Li3Ag3In2Al4Se12 (I-4)

Li3Ag3In2Al4Se12 was built from Ag3InAl2Se6 (I-4; itself a constructed crystal) by replacing 50% of the Ag by Li in an ordered pattern.

How was it computed?
The geometry is from HSE06 (our DFT code, 420 eV cutoff) under symmetry constraints. Single-point runs followed with mBEEF (VASP). Values from r2SCAN (our DFT code) and the machine-learned potential MACE-MPA-0 follow a separate relaxation.

Computing times, on virtual CPUs of a shared Intel Xeon server
Method | k-points | One run
HSE06 (our DFT code) | 2×2×2 | 3 min on 2 CPUs
r2SCAN (our DFT code) | 4×4×4 | 2.8 min on 2 CPUs
mBEEF (VASP) | 4×4×4 | not given
r2SCAN+D3(BJ) (our DFT code) | 4×4×4 | 94 s on 4 CPUs
M06-SX (VASP) | 2×2×2 | not given
MACE-MPA-0 | n/a | under 1 s on 1 CPU
One run is the wall time to compute the 24-atom cell from scratch, at fixed geometry with those k-points, plus any analysis of its bands, orbitals and charges, which differs between methods. Semilocal runs correct the energies, forces and stresses of HSE06 (our DFT code) for a coarse k-mesh, and a single run's time leaves them out.

mBEEF is a meta-GGA that was fitted to molecules, solids and adsorption together. mBEEF typically makes a semiconductor's gap 0.5 eV too narrow. The HSE06 k-mesh is coarse, which can put its gap about 0.1 eV off.

What does the calculation predict?
Property | Method and value
Band gap (eV) | HSE06 gives 2.57, r2SCAN gives 2.03, mBEEF gives 2.17
Formation energy (eV/atom) | HSE06 gives −0.932, r2SCAN gives −0.936, MACE-MPA-0 gives −0.799
Volume per atom (Å³) | HSE06 gives 25.03, r2SCAN gives 24.94, MACE-MPA-0 gives 25.66
Bulk modulus (GPa) | MACE-MPA-0 gives 39
Harmonic-mean electron mass (m_e) | r2SCAN gives 0.232

In HSE06 the gap is direct.

What is known of its stability?
At 0 K, HSE06 finds no imaginary vibration at the zone centre.

Where are the atoms?
The crystal is tetragonal, I-4 (No. 82), with a = 5.983 Å, c = 33.564 Å. Its sites are Al 2b (0, 0, 1/2), 2d (1/2, 0, 1/4), 4f (0, 1/2, 0.0803); Se 8g (0.241, 0.281, 0.0385), 8g (0.230, 0.268, 0.3784), 8g (0.275, 0.235, 0.2085); Li 2a (0, 0, 0), 4e (0, 0, 0.3357); Ag 2c (0, 1/2, 1/4), 4f (1/2, 0, 0.0797); In 4e (0, 0, 0.1656). Li has 4 Se at 2.55 to 2.57 Å; Al has 4 Se at 2.39 to 2.40 Å; In has 4 Se at 2.59 to 2.60 Å.